Relaxed structures: Fm-3m TiN(100) on Fm-3m ScN(100)

5 cells of TiN(100) on 4 of ScN(100), with [031] along [011]; the film is strained by −4.8% and −4.8% in the plane and +1.8% along its normal. The learned potential PET-MAD placed the film on the substrate, for up to three pairs of terminations. DFT then relaxed up to 6 Å on each side of the interface, with the rest of the substrate held and the rest of the film rigid, and the same atoms of each slab alone.

The interface (70 N, 40 Sc and 30 Ti atoms), relaxed in r2SCAN+rVV10:
140
Lattice="6.3688 0 0 0 6.3688 0 0 0 48" pbc="T T F"
Sc 1.592 1.591 7.105
Sc 4.777 1.591 7.105
N 0 3.183 7.077
N 3.185 3.183 7.077
Sc 1.592 4.775 7.105
Sc 4.777 4.775 7.105
N 0 6.367 7.077
N 3.185 6.367 7.077
Sc 0.003 0 9.278
Sc 3.187 0 9.278
N 1.591 1.591 9.262
N 4.775 1.591 9.262
Sc 0.003 3.185 9.278
Sc 3.187 3.185 9.278
N 1.591 4.775 9.262
N 4.775 4.775 9.262
N 0 0 11.497
N 3.184 0 11.497
Sc 1.592 1.592 11.497
Sc 4.777 1.592 11.497
N 0 3.184 11.497
N 3.184 3.184 11.497
Sc 1.592 4.777 11.497
Sc 4.777 4.777 11.497
Sc 0 0 13.749
Sc 3.184 0 13.749
N 1.592 1.592 13.749
N 4.777 1.592 13.749
Sc 0 3.184 13.749
Sc 3.184 3.184 13.749
N 1.592 4.777 13.749
N 4.777 4.777 13.749
N 0 0 16
N 3.184 0 16
Sc 1.592 1.592 16
Sc 4.777 1.592 16
N 0 3.184 16
N 3.184 3.184 16
Sc 1.592 4.777 16
Sc 4.777 4.777 16
Sc 0 0 18.252
Sc 3.184 0 18.252
N 1.592 1.592 18.252
N 4.777 1.592 18.252
Sc 0 3.184 18.252
Sc 3.184 3.184 18.252
N 1.592 4.777 18.252
N 4.777 4.777 18.252
N 0 0 20.504
N 3.184 0 20.504
Sc 1.592 1.592 20.504
Sc 4.777 1.592 20.504
N 0 3.184 20.504
N 3.184 3.184 20.504
Sc 1.592 4.777 20.504
Sc 4.777 4.777 20.504
Sc 3.187 0 22.721
N 4.777 1.592 22.749
Sc 3.185 3.188 22.721
Sc 6.366 3.185 22.721
N 1.592 4.777 22.749
Sc 0 6.366 22.721
N 1.592 1.592 22.772
N 4.777 4.777 22.757
Sc 1.592 1.592 24.918
Sc 4.777 4.777 24.943
N 0.02 0.006 25.015
N 3.178 0.02 25.015
Sc 4.777 1.592 24.968
N 0.006 3.164 25.015
N 3.164 3.178 25.015
Sc 1.592 4.777 24.968
N 4.776 4.777 27.139
Sc 3.267 0.021 27.159
N 4.777 1.592 27.176
Sc 6.286 3.164 27.16
Sc 3.163 3.268 27.159
N 1.592 4.777 27.176
Sc 0.021 6.286 27.159
N 1.593 1.593 27.515
Ti 1.594 1.594 29.461
N 3.465 0.94 29.979
N 6.093 2.249 29.977
N 2.25 3.465 29.978
N 0.94 6.093 29.979
N 4.779 4.779 30.088
Ti 5.407 0.337 30.192
Ti 4.151 2.853 30.192
Ti 0.337 4.151 30.191
Ti 2.853 5.407 30.192
N 5.407 0.327 32.194
Ti 3.47 0.963 32.246
N 1.595 1.595 32.248
Ti 6.088 2.227 32.246
N 4.151 2.863 32.194
Ti 2.227 3.47 32.246
N 0.327 4.151 32.194
Ti 4.779 4.779 32.227
N 2.863 5.407 32.195
Ti 0.963 6.088 32.246
Ti 5.418 0.323 34.302
Ti 4.141 2.866 34.302
Ti 0.323 4.14 34.302
Ti 2.867 5.418 34.302
N 3.506 0.96 34.4
Ti 1.595 1.595 34.391
N 6.053 2.229 34.399
N 2.229 3.505 34.399
N 4.779 4.779 34.406
N 0.961 6.053 34.4
N 5.417 0.321 36.519
Ti 3.506 0.958 36.547
N 1.596 1.595 36.519
Ti 6.053 2.232 36.547
N 4.144 2.868 36.519
Ti 2.232 3.506 36.547
N 0.322 4.142 36.519
Ti 4.779 4.78 36.547
N 2.87 5.416 36.519
Ti 0.958 6.053 36.547
Ti 5.413 0.32 38.664
N 3.504 0.956 38.68
Ti 1.592 1.593 38.664
N 6.051 2.23 38.68
Ti 4.139 2.867 38.664
N 2.23 3.504 38.68
Ti 0.318 4.141 38.664
N 4.778 4.778 38.68
Ti 2.865 5.415 38.664
N 0.956 6.051 38.68
Ti 3.505 0.957 40.707
Ti 6.052 2.231 40.707
Ti 2.231 3.504 40.707
Ti 4.779 4.778 40.707
Ti 0.957 6.052 40.707
N 5.416 0.321 40.947
N 1.595 1.595 40.947
N 4.142 2.869 40.947
N 0.321 4.143 40.947
N 2.869 5.416 40.947

The strained slab of Fm-3m TiN(100) alone (30 N and 30 Ti atoms), relaxed in r2SCAN+rVV10:
60
Lattice="6.3688 0 0 0 6.3688 0 0 0 24" pbc="T T F"
N 3.509 0.96 6.526
N 6.056 2.233 6.526
N 2.235 3.507 6.526
N 4.782 4.781 6.526
N 0.961 6.055 6.526
Ti 5.419 0.323 6.747
Ti 1.598 1.597 6.747
Ti 4.145 2.87 6.747
Ti 0.324 4.144 6.747
Ti 2.872 5.418 6.747
N 5.419 0.323 8.741
N 1.598 1.597 8.741
N 4.146 2.87 8.741
N 0.324 4.144 8.74
N 2.872 5.418 8.741
Ti 3.509 0.96 8.812
Ti 6.056 2.233 8.812
Ti 2.235 3.507 8.812
Ti 4.782 4.781 8.812
Ti 0.961 6.055 8.812
Ti 5.419 0.323 10.853
Ti 1.598 1.597 10.853
Ti 4.145 2.87 10.853
Ti 0.324 4.144 10.853
Ti 2.872 5.418 10.853
N 3.509 0.96 10.955
N 6.056 2.233 10.955
N 2.235 3.507 10.955
N 4.782 4.781 10.955
N 0.961 6.055 10.955
N 5.42 0.323 13.064
Ti 3.508 0.96 13.091
N 1.599 1.596 13.064
Ti 6.056 2.234 13.091
N 4.146 2.87 13.064
Ti 2.235 3.508 13.091
N 0.325 4.144 13.064
Ti 4.782 4.781 13.091
N 2.873 5.418 13.064
Ti 0.961 6.055 13.091
Ti 5.416 0.321 15.209
N 3.507 0.958 15.225
Ti 1.595 1.595 15.209
N 6.054 2.232 15.225
Ti 4.142 2.869 15.209
N 2.233 3.506 15.225
Ti 0.321 4.142 15.209
N 4.781 4.779 15.225
Ti 2.868 5.416 15.209
N 0.959 6.053 15.225
Ti 3.507 0.958 17.252
Ti 6.055 2.232 17.252
Ti 2.234 3.506 17.252
Ti 4.781 4.78 17.252
Ti 0.96 6.053 17.252
N 5.419 0.323 17.492
N 1.598 1.597 17.492
N 4.145 2.87 17.492
N 0.324 4.144 17.492
N 2.871 5.418 17.492
